Relaxed structures from a DFT study of interstitial H in amorphous Ga-Zn oxide (Ga:Zn = 1:5)

They can include metastable forms and reference structures, such as a clean host or a free molecule. Learned potentials proposed many of the starting structures, and made any amorphous part.

A periodic cell (Ga12HO78Zn60, charge -1), relaxed in r2SCAN:
151
Lattice="12.4306 0 0 0 12.4306 0 0 0 12.4306" pbc="T T T"
O 6.286 6.375 0.063
O 4.716 3.163 0.179
Zn 4.968 5.099 0.652
Ga 7.609 7.468 0.694
Zn 5.813 1.658 0.757
O 9.164 6.517 0.77
Zn 3.129 2.413 0.943
O 5.584 10.398 0.891
Zn 0.347 1.644 0.995
Zn 0.515 7.231 1.018
Ga 3.986 11.279 1.039
Zn 10.04 3.016 1.09
O 0.853 9.18 1.082
O 4.178 0.687 1.399
Zn 10.084 11.971 1.45
O 9.939 9.957 1.593
O 11.965 0.023 1.743
O 3.816 7.949 1.919
O 1.622 2.724 2.062
O 11.203 4.232 2.238
Zn 10.345 6.044 2.213
Zn 11.692 9.472 2.216
O 7.284 8.397 2.26
Zn 5.36 9.056 2.346
Zn 0.716 4.417 2.434
O 1.659 6.094 2.418
O 8.405 12.021 2.423
O 4.558 4.971 2.477
O 11.617 7.461 2.506
Zn 2.294 9.142 2.461
O 8.923 2.666 2.636
O 3.177 10.857 2.617
O 6.2 1.915 2.718
Zn 8.331 10.093 2.802
Ga 3.491 6.435 2.866
Ga 7.902 1.201 3.091
Zn 4.725 0.699 3.223
Zn 5.513 3.628 3.465
Ga 12.324 12.408 3.564
O 9.106 5.993 3.737
Zn 8.563 4.131 3.831
Zn 0.438 7.06 3.898
Zn 7.945 7.502 3.872
O 12.002 10.579 3.896
Zn 2.025 2.39 4.012
Zn 11.151 3.054 3.985
O 11.041 1.148 4.214
O 5.362 9.657 4.174
O 1.461 0.596 4.3
O 1.748 8.402 4.256
O 0.617 3.734 4.372
O 3.852 3.057 4.523
Zn 3.869 10.799 4.503
O 8.731 9.185 4.632
O 4.025 6.608 4.651
O 6.892 3.971 4.802
O 7.906 0.846 4.926
Zn 10.395 10.032 4.858
O 4.956 0.146 4.979
Zn 5.256 8.164 5.3
O 9.985 3.871 5.371
Zn 3.946 4.803 5.443
Zn 10.147 5.816 5.402
Zn 9.801 0.599 5.535
O 12.106 6.276 5.522
O 6.927 7.192 5.535
Zn 0.872 9.708 5.472
O 2.5 10.793 5.829
Ga 0.679 4.724 5.907
Zn 2.639 7.364 5.92
H 9.89 11.42 5.854
Ga 6.553 0.191 5.993
Zn 4.49 1.957 5.977
Zn 6.635 5.41 6.102
Zn 1.655 0.118 6.199
O 11.517 9.339 6.309
Zn 7.941 2.936 6.362
O 2.322 5.384 6.351
Zn 8.309 8.237 6.509
O 2.928 1.437 6.913
O 6.246 1.879 6.87
O 9.711 6.93 6.934
O 9.459 1.8 7.032
O 4.386 8.322 7.039
Zn 11.628 7.603 7.073
O 1.576 8.425 7.143
O 4.932 4.811 7.214
Zn 10.744 3.204 7.273
O 0.141 3.778 7.334
Zn 11.032 10.891 7.339
O 0.137 12.015 7.262
Zn 3.071 9.774 7.369
O 6.58 11.442 7.353
O 7.851 4.635 7.484
Zn 3.214 4.935 8.137
Zn 9.374 5.593 8.346
O 7.571 8.774 8.261
Zn 5.626 8.17 8.426
Zn 7.978 10.654 8.478
O 9.727 11.299 8.625
Zn 9.627 0.809 8.671
Ga 3.325 1.461 8.654
Zn 6.34 4.934 8.684
Zn 6.408 1.887 8.812
Zn 0.056 4.975 8.89
O 12.002 6.992 8.889
Zn 1.474 7.737 8.922
O 3.626 10.723 8.928
Zn 5.364 11.547 8.911
O 10.53 4.217 8.997
Zn 0.119 0.04 9.066
O 1.984 5.882 9.18
O 4.858 0.91 9.405
O 3.135 3.228 9.442
O 1.78 0.976 9.543
O 6.296 6.672 9.502
O 8.056 1.287 9.721
O 11.194 1.335 9.688
Zn 7.93 7.792 9.934
O 6.265 3.521 9.996
O 9.509 6.652 10.148
O 6.869 11.137 10.267
Ga 1.587 2.623 10.426
O 1.797 8.83 10.474
O 4.918 8.779 10.53
Ga 3.347 9.762 10.476
Zn 10.957 3.106 10.616
O 0.447 3.969 10.618
Ga 11.289 7.303 10.562
Zn 4.493 3.741 10.76
O 0.191 11.57 10.947
Zn 5.036 6.898 11.041
Ga 7.891 0.009 11.105
Zn 7.743 2.823 11.067
Zn 1.777 5.682 11.097
O 11.103 8.971 11.206
Zn 1.926 12.351 11.295
Zn 11.074 0.269 11.366
O 3.714 5.507 11.492
Zn 9.172 5.504 11.627
Zn 0.44 9.73 11.62
Zn 6.225 9.85 11.613
O 0.109 6.49 11.739
O 7.873 8.717 11.715
O 9.284 3.68 11.765
O 3.185 11.05 11.829
O 9.442 11.729 11.858
O 1.862 1.726 12.035
Zn 9.59 9.71 12.089
O 7.365 1.305 12.284
O 11.207 1.983 12.377

A periodic cell (Ga12HO78Zn60, charge -1), relaxed in HSE06:
151
Lattice="12.4306 0 0 0 12.4306 0 0 0 12.4306" pbc="T T T"
O 6.288 6.371 0.071
O 4.711 3.164 0.186
Zn 4.955 5.103 0.658
Ga 7.603 7.467 0.698
Zn 5.819 1.672 0.759
O 9.149 6.51 0.775
Zn 3.131 2.381 0.942
O 5.581 10.394 0.891
Zn 0.346 1.636 0.995
Zn 0.514 7.238 1.012
Ga 3.991 11.275 1.033
Zn 10.04 3.029 1.083
O 0.851 9.183 1.079
O 4.195 0.675 1.396
Zn 10.077 11.964 1.451
O 9.938 9.957 1.589
O 11.959 0.025 1.751
O 3.811 7.944 1.924
O 1.625 2.72 2.059
O 11.205 4.236 2.234
Zn 10.341 6.05 2.212
Zn 11.692 9.474 2.215
O 7.279 8.393 2.258
Zn 5.354 9.057 2.35
Zn 0.72 4.41 2.431
O 1.661 6.09 2.417
O 8.403 12.026 2.431
O 4.565 4.984 2.486
O 11.619 7.461 2.497
Zn 2.297 9.144 2.455
O 8.924 2.669 2.635
O 3.189 10.856 2.61
O 6.212 1.915 2.717
Zn 8.333 10.09 2.799
Ga 3.488 6.436 2.873
Ga 7.913 1.205 3.096
Zn 4.763 0.682 3.212
Zn 5.511 3.625 3.466
Ga 12.318 12.405 3.567
O 9.106 5.997 3.735
Zn 8.567 4.135 3.835
Zn 0.443 7.061 3.883
Zn 7.948 7.511 3.873
O 11.995 10.581 3.893
Zn 2.018 2.39 4.009
Zn 11.155 3.056 3.983
O 11.041 1.15 4.21
O 5.351 9.645 4.179
O 1.447 0.599 4.305
O 1.745 8.401 4.255
O 0.619 3.739 4.37
O 3.854 3.057 4.525
Zn 3.865 10.794 4.503
O 8.739 9.192 4.626
O 4.017 6.604 4.653
O 6.895 3.974 4.799
O 7.904 0.837 4.925
Zn 10.399 10.039 4.874
O 4.969 0.14 4.975
Zn 5.255 8.154 5.307
O 9.992 3.877 5.365
Zn 3.935 4.802 5.449
Zn 10.154 5.82 5.389
Zn 9.801 0.614 5.532
O 12.111 6.277 5.511
O 6.93 7.191 5.534
Zn 0.878 9.699 5.48
O 2.501 10.795 5.833
Ga 0.674 4.727 5.9
Zn 2.637 7.362 5.923
H 9.888 11.425 5.868
Ga 6.557 0.192 5.996
Zn 4.486 1.934 5.963
Zn 6.639 5.407 6.1
Zn 1.653 0.118 6.202
O 2.313 5.383 6.349
O 11.52 9.34 6.318
Zn 7.932 2.939 6.371
Zn 8.306 8.226 6.513
O 2.931 1.438 6.919
O 6.244 1.875 6.868
O 9.712 6.924 6.927
O 9.456 1.808 7.032
O 4.391 8.322 7.045
Zn 11.62 7.598 7.066
O 1.584 8.429 7.147
O 4.927 4.825 7.214
Zn 10.743 3.212 7.271
O 0.141 3.784 7.323
O 0.138 12.022 7.275
Zn 3.078 9.774 7.369
Zn 11.045 10.89 7.352
O 6.577 11.453 7.358
O 7.848 4.64 7.489
Zn 3.198 4.927 8.131
Zn 9.377 5.595 8.347
O 7.575 8.775 8.265
Zn 5.629 8.175 8.436
Zn 7.971 10.658 8.481
O 9.72 11.301 8.615
Zn 9.619 0.808 8.667
Ga 3.32 1.471 8.655
Zn 6.333 4.936 8.681
Zn 6.402 1.886 8.814
Zn 0.058 4.97 8.889
O 11.995 6.995 8.886
Zn 1.463 7.736 8.921
O 3.637 10.709 8.936
Zn 5.361 11.556 8.918
O 10.538 4.223 8.99
Zn 0.12 0.064 9.072
O 1.978 5.883 9.177
O 4.848 0.916 9.398
O 1.784 0.986 9.547
O 3.135 3.228 9.451
O 6.298 6.673 9.505
O 8.05 1.278 9.719
O 11.182 1.338 9.687
Zn 7.931 7.791 9.938
O 6.266 3.523 9.992
O 9.511 6.65 10.153
O 6.867 11.141 10.278
Ga 1.595 2.622 10.435
O 1.801 8.834 10.467
O 4.914 8.775 10.54
Ga 3.35 9.758 10.48
Zn 10.962 3.107 10.614
O 0.455 3.962 10.617
Ga 11.289 7.303 10.557
Zn 4.5 3.737 10.768
O 0.192 11.575 10.948
Zn 5.048 6.894 11.049
Ga 7.892 0.009 11.105
Zn 7.748 2.812 11.058
Zn 1.778 5.681 11.087
O 11.101 8.967 11.197
Zn 1.927 12.346 11.289
Zn 11.073 0.275 11.362
O 3.717 5.504 11.49
Zn 9.164 5.507 11.633
Zn 0.438 9.728 11.607
Zn 6.226 9.845 11.614
O 0.107 6.495 11.732
O 7.873 8.712 11.721
O 9.284 3.683 11.752
O 3.187 11.047 11.828
O 9.441 11.734 11.857
O 1.863 1.718 12.034
Zn 9.592 9.711 12.086
O 7.357 1.302 12.272
O 11.208 1.983 12.381

A periodic cell (Ga12O78Zn60), relaxed in r2SCAN:
150
Lattice="12.4306 0 0 0 12.4306 0 0 0 12.4306" pbc="T T T"
O 6.305 6.394 0.06
O 4.752 3.187 0.2
Zn 4.984 5.131 0.666
Ga 7.634 7.473 0.691
Zn 5.861 1.69 0.788
O 9.202 6.542 0.755
O 5.606 10.405 0.87
Zn 0.356 1.676 1.034
Zn 3.159 2.439 0.96
Zn 0.534 7.196 1.039
Ga 4.02 11.303 1.037
Zn 10.048 3.012 1.121
O 0.874 9.156 1.056
O 4.221 0.71 1.401
Zn 10.067 11.985 1.446
O 9.957 9.974 1.591
O 11.88 0.142 1.861
O 3.831 7.932 1.908
O 1.652 2.733 2.085
Zn 11.716 9.46 2.135
Zn 10.35 6.03 2.215
O 11.191 4.217 2.253
O 7.299 8.412 2.252
Zn 5.367 9.055 2.321
O 8.362 12.02 2.347
O 1.668 6.065 2.439
Zn 2.323 9.14 2.428
Zn 0.687 4.393 2.486
O 4.592 4.988 2.496
O 11.62 7.466 2.529
O 3.177 10.864 2.591
O 6.27 1.933 2.758
O 9.051 2.586 2.781
Zn 8.293 10.122 2.771
Ga 3.505 6.436 2.886
Zn 4.742 0.754 3.22
Ga 7.94 1.152 3.162
Zn 5.539 3.642 3.477
O 9.091 6.011 3.73
Ga 12.259 12.387 3.663
Zn 8.593 4.129 3.887
Zn 0.484 7.045 3.885
Zn 7.922 7.516 3.868
O 12.033 10.524 3.879
Zn 2.024 2.366 4.019
Zn 11.09 2.903 4.061
O 5.379 9.681 4.145
O 1.798 8.386 4.23
O 1.414 0.588 4.336
O 0.557 3.65 4.395
O 10.959 0.973 4.509
O 3.853 3.054 4.507
Zn 3.87 10.813 4.464
O 8.741 9.225 4.622
Zn 10.509 9.675 4.65
O 4.051 6.615 4.671
O 6.899 3.999 4.838
O 7.891 0.561 4.94
O 4.877 0.175 4.968
Zn 5.25 8.223 5.311
O 10.037 3.935 5.364
Zn 3.948 4.796 5.434
Zn 10.183 5.868 5.365
Zn 0.939 9.686 5.428
O 12.147 6.28 5.508
O 6.932 7.254 5.542
Zn 9.645 0.556 5.81
O 2.526 10.784 5.821
Ga 0.668 4.691 5.897
Zn 2.655 7.339 5.931
Ga 6.453 0.148 5.988
Zn 4.463 1.986 5.99
Zn 6.59 5.484 6.106
Zn 1.718 0.113 6.212
O 11.533 9.316 6.245
O 2.318 5.353 6.335
Zn 7.813 3.052 6.449
Zn 8.338 8.217 6.537
O 2.921 1.464 6.949
O 6.221 1.857 6.863
O 9.771 6.955 6.926
O 9.325 1.999 7.069
Zn 11.713 7.582 7.066
O 4.399 8.338 7.059
O 1.568 8.408 7.128
Zn 10.698 3.321 7.247
O 4.936 4.811 7.213
Zn 11.178 10.884 7.218
O 6.371 11.384 7.323
O 0.242 11.97 7.33
O 0.118 3.797 7.351
Zn 3.079 9.779 7.377
O 7.833 4.759 7.497
O 9.489 11.654 7.538
Zn 3.213 4.922 8.132
O 7.644 8.836 8.272
Zn 7.928 10.74 8.264
Zn 9.394 5.638 8.361
Zn 5.652 8.234 8.445
Zn 9.593 0.934 8.641
Ga 3.319 1.475 8.69
Zn 6.328 4.985 8.71
Zn 6.376 1.887 8.817
Zn 0.063 4.979 8.911
O 12.021 6.998 8.897
Zn 1.499 7.734 8.922
O 3.56 10.749 8.948
O 10.516 4.234 9.038
Zn 5.311 11.546 8.966
Zn 0.142 0.051 9.114
O 1.996 5.879 9.18
O 4.844 0.918 9.456
O 3.151 3.245 9.47
O 6.321 6.73 9.505
O 1.771 1.01 9.581
O 8.031 1.264 9.707
O 11.135 1.264 9.69
Zn 7.96 7.831 9.942
O 6.278 3.532 9.98
O 9.523 6.672 10.16
O 6.924 11.127 10.199
Ga 1.612 2.658 10.471
O 1.811 8.807 10.486
O 4.929 8.815 10.511
Ga 3.341 9.771 10.491
Zn 10.963 3.101 10.627
O 0.437 3.973 10.631
Ga 11.302 7.315 10.566
Zn 4.517 3.763 10.78
Zn 5.056 6.931 11.046
O 0.203 11.582 10.989
Ga 7.88 0.005 11.105
Zn 7.747 2.83 11.057
Zn 1.803 5.724 11.101
O 11.104 9.012 11.143
Zn 1.945 12.375 11.325
Zn 11.091 0.278 11.421
O 3.736 5.533 11.498
Zn 9.198 5.497 11.625
Zn 0.455 9.721 11.604
Zn 6.252 9.87 11.588
O 0.121 6.509 11.742
O 7.888 8.735 11.723
O 9.277 3.671 11.803
O 3.192 11.06 11.84
O 9.448 11.711 11.806
O 1.876 1.744 12.072
Zn 9.602 9.7 12.096
O 7.384 1.312 12.275
O 11.229 1.995 12.375

A periodic cell (Ga12HO78Zn60, charge +1), relaxed in r2SCAN:
151
Lattice="12.4306 0 0 0 12.4306 0 0 0 12.4306" pbc="T T T"
O 4.788 3.17 0.216
O 5.937 6.726 0.308
Zn 4.945 5.088 0.674
Zn 5.902 1.667 0.81
Ga 7.528 7.537 0.754
O 5.526 10.357 0.835
Zn 0.391 1.544 0.933
Zn 3.178 2.374 0.932
O 8.957 6.41 0.853
Ga 3.958 11.318 0.974
Zn 10.102 2.959 1.101
Zn 0.483 7.116 1.08
O 0.895 9.043 1.135
H 4.356 7.589 1.204
Zn 10.138 12.009 1.304
O 4.249 0.687 1.42
O 10.016 9.979 1.548
O 11.905 0.126 1.874
O 1.645 2.707 2.01
O 3.947 7.864 2.048
O 11.182 4.231 2.216
Zn 10.281 6.01 2.22
Zn 11.706 9.405 2.192
O 7.341 8.515 2.323
O 8.449 12.037 2.296
Zn 0.666 4.329 2.453
O 4.609 4.95 2.525
O 1.682 6.007 2.486
Zn 2.236 9.171 2.523
Zn 5.492 9.322 2.467
O 11.603 7.393 2.581
O 3.262 10.768 2.58
O 6.322 1.904 2.773
O 9.092 2.601 2.805
Zn 8.464 10.162 2.797
Ga 3.469 6.297 3.015
Zn 4.792 0.739 3.23
Ga 8.013 1.131 3.167
Zn 5.569 3.598 3.495
Ga 12.27 12.363 3.66
O 9.088 6.029 3.786
Zn 2.045 2.32 3.928
Zn 8.613 4.137 3.922
Zn 0.466 6.943 3.942
Zn 7.955 7.563 3.905
O 12.058 10.483 3.914
Zn 11.07 2.857 4.022
O 1.495 0.518 4.219
O 1.799 8.302 4.241
O 5.313 9.661 4.298
O 0.561 3.566 4.383
O 10.952 0.944 4.478
O 3.873 2.994 4.489
Zn 3.827 10.841 4.509
O 8.794 9.264 4.675
O 4.016 6.529 4.763
Zn 10.544 9.757 4.839
O 7.913 0.488 4.931
O 6.909 3.998 4.864
O 4.884 0.135 4.975
O 10.116 3.967 5.351
Zn 10.225 5.909 5.377
Zn 5.218 8.158 5.397
Zn 0.945 9.627 5.422
Zn 3.969 4.676 5.516
O 12.21 6.171 5.614
O 6.944 7.275 5.566
Zn 9.679 0.533 5.82
Ga 0.663 4.504 5.944
O 2.485 10.748 5.868
Ga 6.478 0.098 5.988
Zn 4.444 1.911 5.984
Zn 2.63 7.191 6.041
Zn 1.741 0.108 6.114
Zn 6.625 5.501 6.122
O 2.305 5.179 6.401
O 11.61 9.45 6.416
Zn 7.725 3.027 6.468
Zn 8.346 8.258 6.559
O 2.88 1.48 6.942
O 6.191 1.804 6.87
O 9.816 7.028 6.917
O 0.066 0.046 7.05
O 9.26 1.998 7.031
Zn 11.767 7.633 7.1
O 4.372 8.241 7.141
Zn 10.531 3.426 7.22
O 1.556 8.321 7.154
O 4.973 4.815 7.253
O 6.392 11.345 7.333
O 0.13 3.479 7.399
Zn 3.078 9.704 7.387
Zn 11.351 11.073 7.372
O 7.875 4.771 7.502
O 9.531 11.64 7.584
Zn 0.101 1.558 8.169
Zn 3.254 4.872 8.192
O 7.638 8.819 8.31
Zn 7.962 10.728 8.282
Zn 9.408 5.733 8.359
Zn 5.666 8.225 8.504
Zn 9.542 0.932 8.616
Ga 3.271 1.441 8.692
Zn 6.38 4.978 8.733
Zn 6.335 1.855 8.834
Zn 0.084 4.942 8.896
O 12.032 6.969 8.916
O 3.526 10.748 8.918
O 10.568 4.32 8.968
Zn 1.505 7.701 8.984
Zn 5.301 11.516 8.952
O 1.973 5.823 9.179
O 4.795 0.881 9.448
O 1.602 1.101 9.45
O 11.129 1.444 9.549
O 3.176 3.221 9.493
O 6.346 6.697 9.59
O 8.005 1.253 9.699
O 6.296 3.513 9.988
Zn 7.972 7.842 9.986
O 9.52 6.662 10.195
O 6.91 11.117 10.201
Ga 1.644 2.66 10.519
O 1.828 8.76 10.544
O 4.913 8.814 10.472
Ga 3.322 9.782 10.471
Zn 10.947 3.144 10.636
O 0.439 3.957 10.636
Ga 11.314 7.279 10.579
Zn 4.543 3.719 10.792
Zn 4.986 6.919 11.011
Zn 11.176 0.265 11.142
Zn 7.779 2.805 11.052
Zn 1.769 5.669 11.111
Zn 1.822 12.314 11.084
Ga 7.891 12.418 11.098
O 11.117 8.948 11.191
O 0.17 11.502 11.348
O 3.707 5.5 11.506
Zn 6.24 9.856 11.567
Zn 9.193 5.508 11.666
Zn 0.458 9.665 11.7
O 9.498 11.722 11.711
O 9.307 3.675 11.776
O 0.098 6.448 11.776
O 7.884 8.735 11.761
O 3.185 11.119 11.761
O 1.952 1.653 12.017
Zn 9.621 9.724 12.063
O 7.409 1.297 12.273
O 11.228 1.929 12.317

A periodic cell (Ga12HO78Zn60, charge +1), relaxed in HSE06:
151
Lattice="12.4306 0 0 0 12.4306 0 0 0 12.4306" pbc="T T T"
O 4.779 3.168 0.222
O 5.909 6.745 0.334
Zn 4.912 5.089 0.681
Zn 5.904 1.679 0.812
Ga 7.513 7.537 0.761
O 5.534 10.365 0.839
Zn 0.386 1.538 0.936
Zn 3.176 2.341 0.931
O 8.921 6.393 0.857
Ga 3.968 11.313 0.97
Zn 10.104 2.979 1.091
Zn 0.483 7.129 1.071
O 0.889 9.052 1.128
H 4.432 7.551 1.232
Zn 10.13 12.002 1.31
O 4.261 0.676 1.421
O 10.012 9.978 1.546
O 11.899 0.123 1.882
O 1.645 2.702 2.008
O 3.959 7.848 2.035
O 11.183 4.243 2.203
Zn 10.274 6.021 2.213
Zn 11.705 9.411 2.194
O 7.336 8.515 2.324
O 8.45 12.042 2.312
Zn 0.668 4.324 2.448
O 4.604 4.957 2.533
O 1.683 6.007 2.48
Zn 2.236 9.175 2.508
Zn 5.48 9.314 2.466
O 11.601 7.396 2.566
O 3.275 10.76 2.572
O 6.334 1.909 2.77
O 9.096 2.606 2.804
Zn 8.466 10.159 2.798
Ga 3.465 6.304 3.016
Zn 4.832 0.727 3.223
Ga 8.024 1.139 3.172
Zn 5.566 3.599 3.498
Ga 12.264 12.359 3.663
O 9.092 6.037 3.783
Zn 2.035 2.321 3.926
Zn 8.618 4.146 3.92
Zn 0.468 6.947 3.922
Zn 7.959 7.571 3.908
O 12.049 10.484 3.916
Zn 11.069 2.857 4.026
O 1.481 0.522 4.225
O 1.792 8.308 4.227
O 5.309 9.652 4.297
O 0.558 3.574 4.38
O 10.953 0.943 4.479
O 3.875 2.997 4.495
Zn 3.833 10.836 4.509
O 8.804 9.268 4.671
O 4.003 6.527 4.762
O 7.912 0.501 4.933
O 6.914 4.003 4.858
Zn 10.553 9.751 4.866
O 4.902 0.13 4.97
O 10.116 3.97 5.35
Zn 10.231 5.909 5.368
Zn 5.22 8.152 5.4
Zn 0.954 9.624 5.426
Zn 3.955 4.68 5.521
O 12.214 6.175 5.601
O 6.945 7.271 5.564
Zn 9.676 0.545 5.822
Ga 0.655 4.508 5.938
O 2.49 10.75 5.867
Ga 6.485 0.108 5.994
Zn 4.441 1.891 5.973
Zn 2.629 7.188 6.047
Zn 1.735 0.105 6.117
Zn 6.629 5.497 6.121
O 2.293 5.177 6.402
O 11.619 9.455 6.433
Zn 7.721 3.033 6.469
Zn 8.34 8.246 6.563
O 2.886 1.472 6.946
O 6.189 1.808 6.87
O 9.817 7.023 6.91
O 9.26 2.005 7.032
O 0.065 0.039 7.06
Zn 11.761 7.63 7.097
O 4.38 8.244 7.144
Zn 10.533 3.427 7.219
O 1.565 8.328 7.154
O 4.966 4.826 7.253
O 6.402 11.365 7.341
O 0.128 3.482 7.387
Zn 3.087 9.708 7.384
Zn 11.361 11.064 7.415
O 7.87 4.776 7.507
O 9.54 11.635 7.595
Zn 0.104 1.551 8.174
Zn 3.237 4.857 8.188
O 7.641 8.82 8.312
Zn 7.96 10.73 8.288
Zn 9.41 5.736 8.36
Zn 5.665 8.224 8.516
Zn 9.537 0.934 8.611
Ga 3.269 1.447 8.691
Zn 6.372 4.98 8.731
Zn 6.332 1.854 8.837
Zn 0.083 4.939 8.896
O 12.027 6.973 8.912
O 3.539 10.737 8.924
O 10.573 4.327 8.96
Zn 1.496 7.7 8.979
Zn 5.303 11.525 8.957
O 1.968 5.825 9.175
O 4.789 0.887 9.441
O 1.609 1.106 9.45
O 11.124 1.447 9.544
O 3.174 3.217 9.5
O 6.345 6.695 9.601
O 8.003 1.244 9.697
O 6.297 3.515 9.986
Zn 7.971 7.841 9.989
O 9.523 6.663 10.199
O 6.91 11.12 10.213
Ga 1.647 2.653 10.521
O 1.829 8.769 10.53
O 4.908 8.812 10.479
Ga 3.324 9.78 10.474
Zn 10.953 3.143 10.632
O 0.45 3.952 10.634
Ga 11.314 7.283 10.571
Zn 4.548 3.707 10.798
Zn 7.782 2.794 11.045
Zn 4.989 6.92 11.024
Zn 11.174 0.271 11.142
Zn 1.765 5.663 11.101
Zn 1.824 12.31 11.084
Ga 7.891 12.418 11.099
O 11.11 8.95 11.174
O 0.17 11.505 11.325
O 3.709 5.492 11.5
Zn 6.238 9.851 11.571
Zn 9.185 5.512 11.668
Zn 0.452 9.667 11.682
O 9.495 11.726 11.709
O 9.307 3.679 11.761
O 0.095 6.455 11.768
O 7.88 8.726 11.767
O 3.188 11.113 11.763
O 1.947 1.648 12.014
Zn 9.621 9.725 12.062
O 7.397 1.294 12.262
O 11.229 1.93 12.32

A periodic cell (Ga12HO78Zn60, charge +1), relaxed in r2SCAN:
151
Lattice="12.4306 0 0 0 12.4306 0 0 0 12.4306" pbc="T T T"
O 6.306 6.425 0.087
O 4.784 3.16 0.229
Zn 5.02 5.116 0.682
Ga 7.663 7.494 0.693
Zn 5.891 1.674 0.85
O 9.206 6.533 0.778
O 5.568 10.349 0.844
Zn 0.391 1.541 0.924
Zn 3.18 2.374 0.932
Ga 4.027 11.321 0.918
Zn 10.093 2.949 1.103
Zn 0.452 7.117 1.082
O 0.849 9.053 1.133
Zn 10.127 11.997 1.307
O 4.239 0.659 1.465
O 9.991 9.968 1.538
O 11.912 0.098 1.843
O 1.646 2.683 2.015
O 3.839 7.849 1.957
O 11.204 4.187 2.25
Zn 10.343 5.984 2.229
Zn 5.413 8.93 2.225
Zn 11.684 9.412 2.205
O 7.327 8.44 2.267
O 8.438 12.032 2.297
Zn 2.271 8.96 2.448
Zn 0.7 4.323 2.457
O 4.638 4.946 2.514
O 1.661 6.006 2.489
O 3.194 10.723 2.497
O 11.609 7.407 2.619
O 6.299 1.875 2.81
O 9.046 2.615 2.765
Zn 8.413 10.145 2.752
Ga 3.498 6.334 2.908
H 3.937 10.371 3.054
Ga 8.011 1.13 3.162
Zn 4.771 0.709 3.28
Zn 5.575 3.598 3.493
Ga 12.268 12.381 3.634
O 9.103 6.01 3.761
Zn 2.057 2.317 3.936
Zn 8.607 4.128 3.909
Zn 7.983 7.541 3.872
O 12.024 10.513 3.922
Zn 11.102 2.909 4.001
Zn 0.476 6.929 3.957
O 5.106 9.658 4.069
O 1.493 0.516 4.215
O 1.765 8.325 4.29
O 10.965 0.999 4.423
O 0.595 3.578 4.401
O 3.885 2.984 4.494
O 8.769 9.263 4.627
O 3.991 6.529 4.709
O 7.974 0.529 4.942
O 6.911 4.015 4.862
Zn 10.516 9.754 4.851
O 4.959 0.154 5.043
Zn 5.166 8.13 5.229
Zn 4.114 10.818 5.162
O 10.107 3.966 5.353
Zn 10.225 5.909 5.372
Zn 0.931 9.711 5.359
Zn 3.942 4.703 5.475
O 6.903 7.302 5.504
O 12.204 6.167 5.628
Zn 9.752 0.605 5.815
Ga 6.576 0.198 6.046
Zn 4.481 1.975 6.027
Ga 0.676 4.516 5.962
Zn 2.589 7.232 5.967
O 2.447 10.793 6.002
Zn 1.689 0.172 6.12
Zn 6.594 5.528 6.102
O 2.309 5.211 6.406
O 11.621 9.473 6.408
Zn 7.773 3.093 6.474
Zn 8.315 8.252 6.53
O 2.9 1.49 6.934
O 6.231 1.871 6.9
O 9.813 7.057 6.889
O 12.419 0.1 7.014
O 4.386 8.391 7.011
O 9.275 2.018 7.051
Zn 11.783 7.649 7.099
Zn 10.55 3.445 7.227
O 4.963 4.818 7.225
O 1.531 8.277 7.196
O 6.371 11.358 7.3
O 0.141 3.489 7.414
Zn 11.327 11.081 7.374
O 7.87 4.829 7.484
Zn 2.934 9.649 7.521
O 9.512 11.653 7.595
Zn 0.082 1.572 8.191
Zn 3.255 4.887 8.184
Zn 9.418 5.761 8.345
O 7.616 8.831 8.267
Zn 7.945 10.732 8.279
Zn 5.634 8.221 8.406
Zn 9.533 0.937 8.629
Ga 3.269 1.463 8.691
Zn 6.369 4.983 8.719
Zn 6.33 1.877 8.868
Zn 0.083 4.94 8.926
O 12.009 6.954 8.92
Zn 5.287 11.503 8.944
O 10.558 4.331 8.974
Zn 1.478 7.665 9.029
O 3.524 10.719 8.967
O 1.976 5.801 9.209
O 4.793 0.872 9.421
O 1.599 1.112 9.439
O 3.183 3.228 9.503
O 6.297 6.733 9.496
O 11.117 1.452 9.563
O 8.001 1.269 9.713
Zn 7.931 7.838 9.945
O 6.288 3.537 9.993
O 9.487 6.667 10.175
O 6.91 11.127 10.182
Ga 1.648 2.667 10.526
O 4.927 8.8 10.511
Ga 3.335 9.743 10.521
Zn 10.938 3.151 10.646
Ga 11.285 7.266 10.587
O 1.825 8.747 10.563
O 0.43 3.949 10.655
Zn 4.54 3.754 10.816
Zn 7.749 2.813 11.08
Zn 1.806 5.7 11.148
Zn 5.055 6.922 11.054
Zn 1.818 12.31 11.063
Ga 7.884 12.424 11.099
Zn 11.173 0.266 11.15
O 11.115 8.955 11.151
O 0.167 11.494 11.299
O 3.745 5.517 11.526
Zn 9.156 5.497 11.645
Zn 6.262 9.859 11.557
O 7.901 8.746 11.723
Zn 0.444 9.661 11.699
O 9.491 11.731 11.712
O 9.289 3.671 11.79
O 0.103 6.452 11.771
O 3.182 11.123 11.76
O 1.958 1.642 12.013
Zn 9.633 9.728 12.04
O 7.374 1.289 12.277
O 11.223 1.93 12.322
